Relaxed point defects in CuTh2Nb3O12 (C2/c)

Each is one defect in a periodic cell, named by the atoms that it adds and removes. Nearby atoms may have rearranged, and its site needn't be the most stable one. Unless it was free, the lattice is the bulk crystal's, which may come from another functional.

One O vacancy (Cu6Nb18O71Th12, charge +2), loosely relaxed in r2SCAN:
107
Lattice="0 11.2424 0 2.7814 0 -11.7024 -10.7208 5.6212 -0.1105" pbc="T T T"
O -0.223 2.349 -11.238
O -7.312 13.663 -11.235
O -3.787 8.073 -11.093
O -6.905 11.04 -11.038
Nb 1.961 6.801 -10.865
O 0.204 10.936 -10.856
Nb -1.641 12.318 -10.901
O -2.962 13.666 -10.923
O -7.038 5.339 -10.76
O -3.454 5.452 -10.805
Nb -5.284 6.93 -10.819
Th -5.163 12.741 -10.755
O -3.497 10.917 -10.696
Th 1.891 1.439 -10.602
O -0.027 5.233 -10.633
Th -1.64 7.071 -10.611
O 0.526 7.989 -10.538
O -6.708 8.097 -10.515
O -5.313 14.666 -9.285
O -1.871 8.976 -9.181
O 1.625 3.302 -9.125
O 1.958 6.104 -9.075
O -5.25 6.242 -9.063
O -1.66 11.79 -9.051
Cu -3.272 3.542 -8.919
Nb -6.791 15.776 -8.888
Nb 0.244 4.525 -8.779
Cu 0.305 9.083 -8.805
Cu -6.922 9.196 -8.758
Nb -3.297 10.148 -8.835
O -4.94 11.755 -8.675
O -8.488 6.084 -8.621
O -8.157 14.543 -8.585
O -1.214 3.379 -8.495
O -1.304 6.181 -8.527
O -4.708 8.979 -8.476
O -3.499 13.566 -7.154
O -7.079 7.956 -7.092
O 0.136 8.022 -7.06
Th -8.451 12.667 -7.073
O -6.501 5.205 -7.039
O -3.056 10.882 -6.994
O 0.591 5.249 -6.939
Th -4.904 7.106 -6.95
Th -1.363 12.721 -6.941
Nb -8.503 6.757 -6.799
O -6.751 10.918 -6.841
Nb -4.898 12.358 -6.828
O -3.14 5.455 -6.726
Nb -1.321 6.853 -6.704
O 0.351 10.977 -6.626
O -6.342 13.592 -6.581
O 0.781 2.378 -6.451
O -2.771 8.078 -6.502
O -1.582 3.297 -5.33
O -5.182 8.83 -5.281
O -8.687 14.41 -5.338
O -8.293 5.81 -5.13
Nb -6.63 10.065 -5.094
O -4.812 11.495 -5.075
Nb -3.005 4.526 -5.044
O -1.161 5.945 -5.002
Nb 0.589 10.02 -4.987
Th -6.558 4.097 -4.902
O -8.424 11.582 -4.875
O -4.399 3.302 -4.841
Th 0.541 4.184 -4.761
O -4.93 5.98 -4.812
Th -3.069 9.808 -4.811
O -1.544 11.699 -4.772
O -8.057 8.849 -4.709
O -0.894 8.89 -4.67
O -6.589 13.391 -3.362
O -3.3 7.857 -3.326
O 0.07 2.397 -3.24
O -3.008 5.088 -3.158
O -6.564 10.634 -3.242
O 0.482 10.797 -3.21
Cu -4.627 13.163 -3.115
Nb -4.645 6.61 -2.957
Cu -8.061 7.823 -2.992
Cu -1.287 7.77 -2.991
Nb -8.115 12.334 -3.025
Nb -1.225 1.104 -2.937
O -6.181 4.921 -2.756
O -9.819 10.791 -2.763
O -2.743 10.65 -2.687
O -9.425 13.627 -2.713
O -2.754 2.2 -2.548
O -6.082 7.738 -2.513
O -1.281 8.816 -1.25
O -8.452 8.854 -1.243
O -7.85 11.638 -1.181
Th -9.933 15.397 -1.243
Th -2.68 4.153 -1.073
O -4.519 5.731 -1.053
Th -6.27 9.76 -1.139
O -0.868 11.586 -1.086
O -8.06 5.984 -0.977
Nb -9.872 10.075 -0.979
Nb -6.559 4.789 -0.87
Nb -2.73 10.018 -0.861
O -4.509 11.381 -0.893
O -1.045 5.835 -0.838
O -4.151 8.743 -0.66
O -7.724 14.571 -0.728
O -0.612 3.219 -0.605

One O vacancy (Cu6Nb18O71Th12, charge +1, atomic moments summing to 0.9 μB), loosely relaxed in r2SCAN:
107
Lattice="0 11.2424 0 2.7814 0 -11.7024 -10.7208 5.6212 -0.1105" pbc="T T T"
O -0.207 2.361 -11.233
O -3.76 8.106 -11.159
O -7.312 13.651 -11.232
O -6.899 11.034 -11.043
Nb 1.96 6.801 -10.863
Nb -5.211 6.858 -10.863
O 0.215 10.948 -10.855
Nb -1.618 12.329 -10.895
O -2.952 13.664 -10.9
O -7.077 5.284 -10.76
Th -5.161 12.744 -10.752
O -3.438 5.521 -10.723
O -3.488 10.927 -10.695
Th 1.947 1.454 -10.605
O -0.025 5.237 -10.631
Th -1.659 7.089 -10.614
O 0.532 7.991 -10.539
O -6.672 8.059 -10.541
O -5.318 14.648 -9.263
O -1.842 8.993 -9.174
O 1.623 3.303 -9.126
O 1.958 6.103 -9.071
O -5.356 6.203 -9.039
O -1.652 11.795 -9.044
Cu -3.266 3.558 -8.923
Nb -6.789 15.778 -8.884
Nb 0.25 4.529 -8.779
Cu -6.886 9.121 -8.798
Cu 0.315 9.089 -8.803
Nb -3.283 10.148 -8.84
O -4.941 11.742 -8.672
O -8.497 6.087 -8.614
O -8.171 14.544 -8.563
O -1.211 3.385 -8.489
O -1.295 6.189 -8.525
O -4.672 8.949 -8.49
O -3.5 13.562 -7.161
O -7.085 7.961 -7.085
Th -8.452 12.672 -7.073
O -6.539 5.201 -7.009
Th -4.911 7.084 -6.979
O 0.136 8.026 -7.045
O -3.052 10.878 -6.995
O 0.589 5.251 -6.934
Th -1.358 12.724 -6.939
Nb -8.502 6.75 -6.794
O -6.754 10.915 -6.84
Nb -4.899 12.353 -6.829
O -3.139 5.441 -6.738
Nb -1.317 6.851 -6.704
O 0.347 10.974 -6.621
O -6.339 13.585 -6.567
O -2.773 8.065 -6.504
O 0.782 2.376 -6.445
O -1.585 3.299 -5.332
O -5.186 8.821 -5.297
O -8.686 14.41 -5.33
O -8.312 5.815 -5.109
Nb -6.632 10.053 -5.101
O -4.812 11.483 -5.082
Nb -3.009 4.529 -5.043
O -1.166 5.94 -4.999
Nb 0.587 10.015 -4.985
Th -6.561 4.109 -4.876
O -8.429 11.583 -4.878
O -4.396 3.299 -4.842
Th 0.54 4.184 -4.76
O -4.917 5.974 -4.826
Th -3.075 9.792 -4.814
O -1.562 11.702 -4.777
O -8.062 8.844 -4.696
O -0.9 8.888 -4.666
O -3.311 7.848 -3.338
O -6.565 10.636 -3.254
O -6.585 13.391 -3.35
O 0.057 2.399 -3.247
O -3.008 5.083 -3.154
O 0.457 10.799 -3.216
Cu -4.634 13.173 -3.096
Nb -4.662 6.6 -2.957
Cu -8.066 7.772 -2.993
Cu -1.304 7.77 -2.984
Nb -8.117 12.333 -3.028
Nb -1.238 1.104 -2.942
O -6.171 4.948 -2.775
O -9.823 10.806 -2.769
O -2.749 10.654 -2.694
O -9.412 13.637 -2.714
O -2.764 2.206 -2.543
O -6.076 7.756 -2.526
O -1.28 8.826 -1.252
O -8.446 8.879 -1.288
O -7.845 11.648 -1.184
Th -9.923 15.409 -1.237
Th -2.678 4.163 -1.065
Th -6.257 9.763 -1.142
O -0.877 11.595 -1.094
O -4.52 5.748 -1.045
O -8.135 5.991 -1.042
Nb -9.869 10.074 -0.984
Nb -2.721 10.033 -0.858
O -4.499 11.404 -0.891
Nb -6.574 4.808 -0.844
O -1.049 5.844 -0.842
O -4.136 8.759 -0.668
O -7.739 14.586 -0.671
O -0.611 3.226 -0.616

One Cu vacancy (Cu5Nb18O72Th12, charge -1), loosely relaxed in r2SCAN:
107
Lattice="0 11.2424 0 2.7814 0 -11.7024 -10.7208 5.6212 -0.1105" pbc="T T T"
O -3.795 8.002 -11.219
O -7.343 13.634 -11.225
O -0.194 2.39 -11.111
O -6.927 10.973 -10.971
O -3.375 5.363 -10.933
Nb -5.218 6.772 -10.947
Nb 1.92 6.792 -10.862
O 0.2 11.014 -10.948
Nb -1.634 12.388 -10.887
O -7.091 5.243 -10.729
Th -1.654 7.092 -10.653
O 0.477 7.938 -10.706
O -3.611 10.862 -10.687
Th -5.222 12.712 -10.711
Th 1.927 1.424 -10.627
O 0.007 5.223 -10.641
O -6.653 7.959 -10.634
O -3.06 13.584 -10.592
O -2.09 8.846 -9.18
O -5.301 14.651 -9.247
O 1.737 3.331 -9.136
O -5.167 6.179 -9.103
O -1.669 11.714 -9.071
O 1.909 6.132 -9.045
Cu -6.86 9.115 -8.883
Nb -6.775 15.765 -8.873
Cu -3.246 3.498 -8.824
Nb 0.304 4.502 -8.798
Nb -3.344 10.144 -8.834
O -8.454 6.091 -8.634
O -1.312 6.13 -8.55
O -4.953 11.8 -8.601
O -1.127 3.327 -8.463
O -4.816 9.028 -8.459
O -8.03 14.467 -8.53
O -7.061 7.96 -7.114
Th -8.47 12.713 -7.056
O -3.467 13.581 -7.074
O -6.513 5.239 -7.02
O 0.593 5.224 -6.954
Th -4.904 7.087 -6.992
O -3.031 10.865 -6.976
Th -1.326 12.667 -6.968
O 0.119 7.937 -6.89
Nb -8.487 6.765 -6.819
O -6.747 10.988 -6.77
Nb -4.903 12.397 -6.758
O -3.198 5.351 -6.735
Nb -1.323 6.789 -6.735
O 0.395 11.012 -6.648
O 0.795 2.39 -6.485
O -2.779 8.012 -6.483
O -6.327 13.628 -6.491
O -1.577 3.224 -5.282
O -5.164 8.85 -5.3
O -8.7 14.469 -5.326
O -8.302 5.872 -5.117
Nb -6.604 10.089 -5.073
Nb -3.013 4.467 -5.036
O -1.193 5.861 -5.037
Nb 0.56 10.058 -5
O -4.771 11.491 -5.047
Th -6.583 4.171 -4.853
O -8.514 11.616 -4.873
Th 0.544 4.167 -4.793
O -4.934 6.006 -4.821
O -8.033 8.89 -4.757
Th -3.043 9.796 -4.801
O -1.412 11.634 -4.786
O -4.437 3.267 -4.7
O -0.901 8.916 -4.639
O -6.818 13.527 -3.351
O 0.32 2.29 -3.297
O -3.251 7.911 -3.309
O -3.015 5.122 -3.206
O -6.611 10.74 -3.248
O 0.565 10.753 -3.194
Nb -4.667 6.725 -2.973
Cu -8.236 7.761 -3.029
Nb -8.242 12.348 -3.03
Cu -4.662 13.374 -2.972
Nb -1.092 1.106 -2.947
Cu -1.102 7.734 -2.945
O -6.294 5.116 -2.755
O -9.891 10.742 -2.8
O -2.749 10.752 -2.701
O -9.659 13.531 -2.692
O -2.504 2.289 -2.593
O -6.089 7.904 -2.649
O -8.468 8.89 -1.3
O -1.285 8.915 -1.253
O -4.871 3.267 -1.243
Th -6.319 9.791 -1.151
O -7.974 11.625 -1.182
Th -9.864 15.418 -1.201
Th -2.728 4.169 -1.102
O -4.392 5.993 -1.131
O -0.774 11.635 -1.107
O -8.133 5.867 -0.956
Nb -9.894 10.091 -0.969
Nb -6.3 4.466 -0.929
O -0.991 5.866 -0.859
Nb -2.744 10.06 -0.894
O -4.602 11.497 -0.887
O -4.205 8.851 -0.676
O -7.742 14.471 -0.703
O -0.608 3.228 -0.609

One Th vacancy (Cu6Nb18O72Th11, charge -4), loosely relaxed in r2SCAN:
107
Lattice="0 11.2424 0 2.7814 0 -11.7024 -10.7208 5.6212 -0.1105" pbc="T T T"
O -3.783 7.957 -11.236
O -7.328 13.655 -11.177
O -0.241 2.446 -11.122
Nb -5.366 6.831 -10.954
O -6.95 11.023 -11.01
O -3.343 5.317 -10.933
O -6.586 8.205 -10.862
O 0.039 10.844 -10.864
Nb -1.476 12.37 -10.881
Nb 1.953 6.796 -10.849
O -6.894 5.219 -10.698
Th -1.688 7.088 -10.682
O -3.606 10.774 -10.675
Th -5.179 12.7 -10.714
O -0.066 5.251 -10.633
O -3.048 13.461 -10.617
O 0.495 7.955 -10.537
Cu -7.378 8.517 -9.185
O -1.792 9.005 -9.215
O -5.318 14.589 -9.174
O -5.164 6.223 -9.11
O 1.548 3.393 -8.951
O 1.896 6.138 -9.026
O -1.651 11.776 -9.001
Cu -3.292 3.51 -8.888
Nb -6.784 15.785 -8.867
Nb 0.183 4.543 -8.78
Cu 0.289 9.129 -8.835
Nb -3.217 10.168 -8.84
O -4.906 11.732 -8.597
O -8.382 5.98 -8.506
O -1.4 6.223 -8.54
O -8.141 14.511 -8.542
O -1.298 3.404 -8.421
O -4.501 8.899 -8.441
O -7.017 7.978 -7.215
O 0.114 8.025 -7.078
O -6.347 5.179 -7.004
Th -4.863 7.093 -7.011
O -2.998 10.895 -6.95
Th -8.475 12.691 -7.049
O -3.503 13.59 -7.033
O 0.498 5.307 -6.904
Nb -8.493 6.816 -6.869
Th -1.339 12.727 -6.947
Nb -4.905 12.376 -6.779
O -3.111 5.413 -6.688
Nb -1.299 6.801 -6.699
O -6.772 11.002 -6.746
O 0.355 11.016 -6.664
O 0.757 2.423 -6.47
O -2.727 8.044 -6.453
O -6.349 13.608 -6.51
O -8.716 14.48 -5.355
O -5.152 8.846 -5.316
O -1.587 3.264 -5.248
O -8.28 5.879 -5.182
Nb -6.601 10.07 -5.078
O -4.77 11.483 -5.062
Nb -3.022 4.508 -4.982
O -1.168 5.916 -4.964
Nb 0.567 10.105 -4.982
Th -6.58 4.178 -4.871
O -8.542 11.623 -4.856
O -4.875 5.997 -4.813
O -8.035 8.86 -4.808
Th -3.021 9.805 -4.807
O -1.383 11.617 -4.762
O -4.442 3.294 -4.702
Th 0.535 4.177 -4.737
O -0.848 8.894 -4.659
O -6.805 13.514 -3.377
O 0.292 2.255 -3.34
O -3.221 7.899 -3.338
O -6.608 10.721 -3.27
O -2.996 5.113 -3.154
O 0.634 10.755 -3.182
Cu -8.297 7.711 -3.078
Nb -4.646 6.73 -2.965
Nb -8.246 12.351 -2.99
Cu -4.708 13.332 -2.971
Nb -1.156 1.109 -2.891
Cu -1.088 7.775 -2.918
O -6.304 5.155 -2.794
O -6.048 7.93 -2.693
O -9.841 10.749 -2.747
O -2.798 10.725 -2.746
O -2.61 2.262 -2.633
O -9.629 13.556 -2.637
O -8.378 8.93 -1.429
O -4.921 3.308 -1.273
O -1.295 8.847 -1.179
O -0.922 11.507 -1.168
O -7.846 11.686 -1.17
O -4.402 6.007 -1.133
Th -6.269 9.782 -1.14
Th -9.915 15.505 -1.113
Th -2.725 4.1 -1.031
O -8.145 5.935 -0.994
O -0.615 3.217 -0.896
Nb -6.335 4.505 -0.941
Nb -9.891 9.975 -0.933
Nb -2.717 10.093 -0.872
O -4.557 11.505 -0.911
O -1.029 5.856 -0.806
O -4.172 8.814 -0.696
O -7.773 14.523 -0.677

One Nb vacancy (Cu6Nb17O72Th12, charge -5), loosely relaxed in r2SCAN:
107
Lattice="0 11.2424 0 2.7814 0 -11.7024 -10.7208 5.6212 -0.1105" pbc="T T T"
O -3.699 7.898 -11.307
O -7.381 13.59 -11.299
O -0.001 2.444 -11.169
O -3.368 5.231 -10.958
Nb -5.155 6.712 -11.002
O -6.922 10.909 -10.995
O -3.178 13.329 -10.928
O -6.986 5.234 -10.753
O 0.151 5.516 -10.823
O -6.513 7.959 -10.801
Nb 1.856 6.693 -10.749
O 0.349 11.042 -10.699
Th -5.322 12.666 -10.711
Th -1.559 7.061 -10.626
O -3.93 10.637 -10.649
Nb -1.503 12.606 -10.595
Th 2.081 1.52 -10.518
O 0.575 8.046 -10.3
O -5.167 14.625 -9.322
O -2.171 8.821 -9.172
Cu -3.183 3.775 -9.104
O -5.132 6.18 -9.133
O -1.75 11.436 -9.078
O -8.388 11.765 -9.135
O -1.491 2.71 -8.959
Nb -6.652 15.718 -8.875
Cu 0.28 9.444 -8.781
Nb -3.467 10.099 -8.829
O -8.628 8.332 -8.747
O -8.361 5.814 -8.627
O -1.733 6.14 -8.567
Cu -6.943 9.396 -8.641
O -4.984 11.802 -8.57
O -7.939 14.435 -8.525
O -4.951 9.003 -8.389
O 0.022 8.038 -7.271
O -6.187 5.013 -7.055
Nb -8.614 6.983 -7.11
Th -8.564 12.68 -7.072
Th -1.48 12.764 -7.079
Th -4.798 7.042 -6.995
O -3.134 10.856 -6.952
O 0.252 11.036 -6.897
O -3.607 13.579 -6.899
O 0.448 5.508 -6.771
Nb -1.26 6.681 -6.838
O -6.942 7.712 -6.778
O -3.197 5.285 -6.707
O -6.753 10.857 -6.74
Nb -4.964 12.332 -6.7
O 0.603 2.44 -6.425
O -2.739 7.968 -6.403
O -6.421 13.518 -6.394
O -8.418 5.885 -5.395
O -8.81 14.529 -5.443
O -1.653 3.217 -5.246
O -5.11 8.847 -5.223
Nb 0.542 10.244 -5.118
Nb -3.054 4.484 -4.984
O -1.337 5.857 -4.973
Nb -6.583 10.047 -4.996
O -4.78 11.466 -4.975
Th -6.672 4.226 -4.921
Th 0.462 4.25 -4.851
O -8.471 11.657 -4.87
O -4.905 6.036 -4.815
Th -2.982 9.764 -4.798
O -1.354 11.636 -4.81
O -8.084 8.944 -4.713
O -0.822 8.97 -4.733
O -4.544 3.338 -4.624
O -6.928 13.625 -3.368
O 0.292 2.319 -3.297
O -3.16 7.89 -3.276
O -6.608 10.784 -3.192
O 0.587 10.78 -3.222
O -3.061 5.123 -3.133
Nb -4.636 6.743 -2.965
Cu -8.316 7.84 -3.031
Nb -8.275 12.366 -3.036
Cu -4.606 13.454 -2.955
Nb -1.096 1.119 -2.948
Cu -1.102 7.747 -2.929
O -9.845 10.745 -2.869
O -6.296 5.161 -2.811
O -2.767 10.775 -2.672
O -9.75 13.512 -2.72
O -2.486 2.314 -2.589
O -5.985 8 -2.63
O -8.36 8.966 -1.367
O -4.82 3.323 -1.281
O -7.998 11.662 -1.188
Th -9.92 15.388 -1.205
O -4.436 6.037 -1.131
O -1.362 8.967 -1.144
Th -6.231 9.851 -1.081
O -0.829 11.635 -1.085
Th -2.644 4.253 -1.04
Nb -6.32 4.428 -1.006
O -8.118 5.85 -1.027
Nb -9.85 10.112 -1.015
O -0.846 5.867 -0.913
Nb -2.724 10.249 -0.772
O -7.793 14.473 -0.777
O -0.53 3.224 -0.642
O -4.094 8.912 -0.552
O -4.481 11.51 -0.613

One Nb vacancy (Cu6Nb17O72Th12, charge -4, atomic moments summing to 1 μB), loosely relaxed in r2SCAN:
107
Lattice="0 11.2424 0 2.7814 0 -11.7024 -10.7208 5.6212 -0.1105" pbc="T T T"
O -3.719 7.919 -11.286
O -7.394 13.602 -11.316
O -0.034 2.469 -11.155
O -3.388 5.276 -10.98
Nb -5.16 6.718 -10.989
O -6.959 10.914 -10.997
O 0.144 5.517 -10.83
Nb 1.842 6.688 -10.79
O 0.325 11.091 -10.774
O -3.202 13.423 -10.808
O -7.009 5.256 -10.745
O -6.519 7.991 -10.694
O -3.913 10.668 -10.652
Th -5.362 12.651 -10.718
Th -1.585 7.043 -10.643
Nb -1.525 12.61 -10.644
Th 2.045 1.519 -10.539
O 0.559 8.082 -10.452
O -5.234 14.611 -9.312
O -2.123 8.858 -9.187
O -8.432 11.827 -9.152
O -5.131 6.169 -9.128
O -1.759 11.489 -9.097
O -1.465 2.753 -8.899
Cu -3.302 3.395 -8.931
Nb -6.699 15.745 -8.864
O -8.641 8.366 -8.792
Cu -6.81 9.031 -8.774
Cu 0.279 9.066 -8.799
Nb -3.42 10.128 -8.841
O -8.362 5.86 -8.605
O -1.696 6.214 -8.552
O -4.992 11.79 -8.577
O -7.986 14.468 -8.521
O -4.877 8.986 -8.394
O -6.204 5.042 -7.055
Nb -8.595 6.987 -7.062
O 0.038 8.085 -7.138
Th -8.54 12.667 -7.063
Th -4.758 7.029 -6.989
O -3.114 10.881 -6.961
Th -1.442 12.763 -7.049
O -3.605 13.616 -7.023
O -6.917 7.786 -6.871
O 0.452 5.518 -6.766
Nb -1.245 6.687 -6.801
O 0.271 11.089 -6.816
O -3.158 5.298 -6.705
O -6.735 10.897 -6.723
Nb -4.963 12.341 -6.717
O 0.637 2.469 -6.433
O -2.726 7.986 -6.387
O -6.404 13.54 -6.419
O -8.359 5.909 -5.396
O -8.777 14.539 -5.42
O -1.649 3.214 -5.255
O -5.107 8.849 -5.226
Nb 0.554 10.218 -5.095
Nb -3.048 4.484 -4.978
Nb -6.572 10.052 -5.001
O -4.765 11.486 -4.992
Th -6.649 4.219 -4.914
Th 0.473 4.256 -4.851
O -1.324 5.858 -4.944
O -8.472 11.662 -4.867
O -4.892 6.023 -4.817
Th -2.989 9.775 -4.785
O -1.39 11.64 -4.779
O -4.518 3.307 -4.652
O -8.069 8.935 -4.737
O -0.826 8.984 -4.679
O -6.922 13.627 -3.357
O 0.29 2.334 -3.308
O -3.155 7.879 -3.276
O -6.611 10.786 -3.199
O 0.637 10.804 -3.233
O -3.072 5.111 -3.134
Cu -8.373 7.861 -3.051
Nb -4.639 6.751 -2.966
Nb -8.269 12.373 -3.036
Cu -4.551 13.482 -2.953
Nb -1.096 1.133 -2.943
Cu -1.098 7.691 -2.939
O -9.832 10.733 -2.867
O -6.288 5.16 -2.804
O -2.818 10.8 -2.654
O -9.753 13.499 -2.72
O -2.485 2.33 -2.578
O -5.986 8.003 -2.643
O -8.384 8.929 -1.352
O -4.834 3.309 -1.257
O -1.356 8.983 -1.201
O -8.01 11.645 -1.185
Th -9.912 15.395 -1.217
O -4.434 6.039 -1.135
Th -6.255 9.84 -1.09
O -0.796 11.639 -1.108
Th -2.657 4.254 -1.039
Nb -6.33 4.429 -1
O -8.133 5.859 -1.009
Nb -9.856 10.105 -1.021
O -0.857 5.858 -0.943
Nb -2.734 10.219 -0.792
O -7.793 14.468 -0.772
O -0.537 3.217 -0.635
O -4.127 8.923 -0.576
O -4.546 11.537 -0.603

One Nb vacancy (Cu6Nb17O72Th12, charge -6, atomic moments summing to 0.8 μB), loosely relaxed in r2SCAN:
107
Lattice="0 11.2424 0 2.7814 0 -11.7024 -10.7208 5.6212 -0.1105" pbc="T T T"
O -3.706 7.891 -11.316
O -7.381 13.606 -11.295
O 0.02 2.482 -11.203
O -3.372 5.24 -10.973
Nb -5.168 6.709 -11.008
O -6.943 10.934 -10.994
O -3.164 13.296 -10.911
O -6.982 5.25 -10.761
O 0.15 5.511 -10.843
Nb 1.867 6.687 -10.78
O -6.516 7.971 -10.823
O -3.945 10.61 -10.653
O 0.352 11.079 -10.73
Th -5.299 12.674 -10.712
Th -1.573 7.036 -10.646
Nb -1.441 12.597 -10.597
Th 2.061 1.549 -10.479
O 0.57 8.064 -10.403
O -5.191 14.637 -9.345
O -2.161 8.816 -9.19
Cu -3.255 3.667 -9.1
O -5.141 6.191 -9.137
O -1.799 11.451 -9.067
O -8.452 11.784 -9.141
O -1.526 2.757 -8.963
Nb -6.679 15.728 -8.871
Cu 0.285 9.148 -8.792
Nb -3.438 10.113 -8.836
O -8.589 8.379 -8.736
O -8.314 5.828 -8.631
O -1.67 6.168 -8.565
Cu -6.85 9.262 -8.594
O -4.981 11.81 -8.57
O -7.951 14.428 -8.517
O -4.915 9.011 -8.36
O 0.026 8.065 -7.18
O -6.169 4.984 -7.054
Nb -8.683 6.974 -7.102
Th -8.551 12.657 -7.06
Th -1.462 12.792 -7.106
Th -4.822 7.049 -6.992
O -3.141 10.873 -6.944
O 0.245 11.076 -6.859
O -3.609 13.592 -6.885
O 0.445 5.509 -6.754
Nb -1.27 6.684 -6.81
O -6.954 7.661 -6.775
O -3.173 5.316 -6.712
O -6.751 10.856 -6.733
Nb -4.955 12.329 -6.698
O 0.578 2.484 -6.39
O -2.738 7.989 -6.409
O -6.418 13.509 -6.391
O -8.424 5.86 -5.361
O -8.805 14.513 -5.436
O -1.665 3.232 -5.236
O -5.115 8.855 -5.225
Nb 0.556 10.248 -5.113
Nb -3.069 4.49 -4.992
O -1.339 5.867 -4.958
Nb -6.584 10.05 -4.988
O -4.783 11.474 -4.962
Th -6.683 4.221 -4.927
O -8.463 11.654 -4.862
Th 0.456 4.253 -4.837
O -4.904 6.035 -4.821
Th -2.981 9.78 -4.798
O -1.372 11.648 -4.805
O -8.083 8.943 -4.71
O -0.825 8.984 -4.693
O -4.551 3.345 -4.617
O -6.919 13.625 -3.36
O 0.29 2.322 -3.302
O -3.176 7.894 -3.288
O -6.61 10.785 -3.183
O 0.58 10.791 -3.214
O -3.067 5.123 -3.142
Nb -4.642 6.749 -2.975
Cu -8.36 7.828 -3.046
Nb -8.265 12.371 -3.028
Cu -4.552 13.463 -2.958
Nb -1.095 1.111 -2.944
Cu -1.1 7.782 -2.935
O -9.838 10.745 -2.859
O -6.295 5.162 -2.821
O -2.764 10.787 -2.674
O -9.731 13.515 -2.709
O -2.483 2.319 -2.586
O -5.988 8.001 -2.64
O -8.353 8.965 -1.39
O -4.822 3.323 -1.285
O -1.36 8.981 -1.185
O -7.997 11.657 -1.182
Th -9.924 15.402 -1.204
Th -2.638 4.252 -1.052
O -4.443 6.032 -1.142
Th -6.221 9.842 -1.08
O -0.815 11.648 -1.083
Nb -6.321 4.43 -1.015
O -8.12 5.85 -1.041
Nb -9.835 10.109 -1.008
O -0.843 5.868 -0.929
Nb -2.738 10.251 -0.774
O -7.788 14.476 -0.774
O -0.52 3.232 -0.653
O -4.099 8.896 -0.563
O -4.481 11.483 -0.635

One interstitial O atom (Cu6Nb18O73Th12, charge -2), loosely relaxed in r2SCAN:
109
Lattice="0 11.2424 0 2.7814 0 -11.7024 -10.7208 5.6212 -0.1105" pbc="T T T"
O -0.132 2.401 -11.413
O -3.805 7.901 -11.28
O -7.339 13.692 -11.192
O -7.026 11.073 -10.986
O -3.346 5.278 -10.948
Nb -5.271 6.735 -10.95
Nb 1.932 6.843 -10.896
O 0.329 10.844 -10.924
O -7.033 5.238 -10.721
O 0.011 5.256 -10.665
Th -1.687 7.034 -10.672
O -6.65 7.945 -10.667
O -4.042 10.614 -10.673
Nb -1.413 12.365 -10.691
Th -5.185 12.711 -10.714
O -2.958 13.471 -10.638
Th 1.876 1.478 -10.531
O 0.458 8.028 -10.549
O -5.258 14.632 -9.25
O -0.017 1.35 -9.158
O -2.284 8.756 -9.192
O 1.811 3.473 -9.09
O -5.142 6.162 -9.092
O 1.893 6.225 -9.055
O -2.143 11.518 -9.058
Cu -3.208 3.51 -8.932
Nb -6.704 15.779 -8.862
Nb 0.312 4.6 -8.79
Cu 0.613 9.025 -8.822
Cu -6.981 9.242 -8.808
Nb -3.561 10.066 -8.846
O -8.245 6.09 -8.605
O -5.078 11.815 -8.581
O -1.245 6.224 -8.536
O -8.086 14.554 -8.51
O -1.197 3.549 -8.432
O -5.07 8.992 -8.402
Th -1.259 12.628 -7.191
O 0.148 8.055 -7.094
O -3.428 13.55 -7.137
O -6.422 5.197 -6.994
Th -4.915 7.1 -6.969
Th -8.413 12.676 -7.031
O 0.662 5.271 -6.934
O -7.075 7.924 -6.922
O -3.236 10.812 -6.943
Nb -8.493 6.732 -6.799
O -3.127 5.453 -6.743
Nb -1.319 6.897 -6.726
O 0.424 10.925 -6.743
O -6.745 10.964 -6.714
Nb -4.845 12.39 -6.748
O 0.802 2.362 -6.459
O -2.797 8.082 -6.507
O -6.316 13.616 -6.51
O -1.552 3.266 -5.345
O -8.714 14.431 -5.349
O -5.149 8.873 -5.241
Nb -2.973 4.49 -5.081
O -8.331 5.809 -5.121
O -1.134 5.938 -5.066
Nb 0.542 10.027 -5.034
Nb -6.593 10.099 -5.002
O -4.787 11.55 -4.967
Th -6.575 4.154 -4.865
O -8.499 11.626 -4.853
O -4.409 3.292 -4.791
Th 0.553 4.157 -4.805
O -4.941 6.024 -4.828
Th -3.047 9.849 -4.8
O -1.351 11.585 -4.828
O -0.901 8.837 -4.728
O -8.037 8.927 -4.673
O -6.817 13.542 -3.367
O 0.363 2.258 -3.304
O -2.979 5.145 -3.264
O -3.265 7.933 -3.32
O 0.54 10.691 -3.219
O -6.603 10.768 -3.18
Cu -4.603 13.37 -3.077
Nb -1.062 1.086 -2.967
Nb -4.689 6.752 -2.989
Cu -8.246 7.727 -2.977
Cu -1.095 7.721 -2.977
Nb -8.239 12.368 -3.02
O -6.32 5.138 -2.798
O -9.927 10.767 -2.82
O -2.469 2.299 -2.697
O -6.12 7.908 -2.651
O -2.772 10.759 -2.663
O -9.655 13.551 -2.692
O -4.878 3.276 -1.379
O -8.477 8.936 -1.291
Th -2.715 4.171 -1.167
O -4.411 5.971 -1.171
O -1.284 8.849 -1.245
O -8.011 11.648 -1.18
Th -9.872 15.44 -1.191
Th -6.324 9.782 -1.094
O -0.75 11.65 -1.125
Nb -6.292 4.445 -0.981
O -8.139 5.851 -0.986
Nb -9.892 10.144 -0.984
O -1.032 5.956 -0.891
Nb -2.761 9.983 -0.887
O -4.202 8.741 -0.695
O -7.739 14.462 -0.715
O -0.588 3.296 -0.628
O -4.579 11.343 -0.608
